Relaxed surfaces of Ti2VC3 (Immm)

Miller indices refer to the conventional cell with roughly a = 3.0 Å, b = 4.3 Å, c = 9.1 Å. A slab's termination, or an adsorbate's site, needn't be the most stable one. Unless it was free, the lattice is the bulk crystal's, which may come from another functional.

A (010) slab (15 C, 10 Ti and 5 V atoms), relaxed in r2SCAN:
30
Lattice="3.0135 0 0 0 9.0525 0 0 0 23.2168" pbc="T T F"
C 1.507 1.448 7.332
C 1.507 4.526 7.32
C 1.507 7.605 7.332
Ti 0 3.003 7.413
Ti 0 6.05 7.413
V 0 0 7.553
C 0 0 9.472
Ti 1.507 1.541 9.523
C 0 3.053 9.456
V 1.507 4.526 9.524
C 0 6 9.456
Ti 1.507 7.512 9.523
V 0 0 11.608
C 1.507 1.479 11.608
Ti 0 3.019 11.608
C 1.507 4.526 11.608
Ti 0 6.033 11.608
C 1.507 7.574 11.608
C 0 0 13.745
Ti 1.507 1.541 13.694
V 1.507 4.526 13.692
Ti 1.507 7.512 13.694
C 0 3.053 13.761
C 0 6 13.761
V 0 0 15.663
Ti 0 3.003 15.804
Ti 0 6.05 15.804
C 1.507 1.448 15.885
C 1.507 4.526 15.897
C 1.507 7.605 15.885

A (103) slab (15 C, 10 Ti and 5 V atoms), relaxed in r2SCAN:
30
Lattice="4.2584 0 0 -2.1292 6.3968 0 0 0 23.2798" pbc="T T F"
C 0 2.092 7.329
Ti 0 4.284 7.45
C 2.129 4.31 7.358
C 0 6.392 7.378
Ti 2.129 2.119 7.45
V 2.129 6.386 7.551
Ti 0 2.154 9.543
C 2.129 2.168 9.51
C 0 4.263 9.495
C 2.129 6.377 9.464
Ti 2.129 0.012 9.558
V 2.129 4.236 9.56
Ti 0 0.003 11.645
C 0 2.138 11.64
V 2.129 2.138 11.64
C 2.129 4.245 11.612
Ti 0 4.273 11.635
C 2.129 0.03 11.668
V 2.129 0.04 13.719
Ti 0 2.122 13.736
Ti 2.129 4.264 13.722
C 0 0.013 13.784
C 2.129 2.108 13.77
C 0 4.295 13.816
V 0 4.286 15.729
Ti 2.129 2.157 15.829
Ti 2.129 6.389 15.83
C 2.129 4.281 15.902
C 0 6.362 15.922
C 0 2.184 15.951
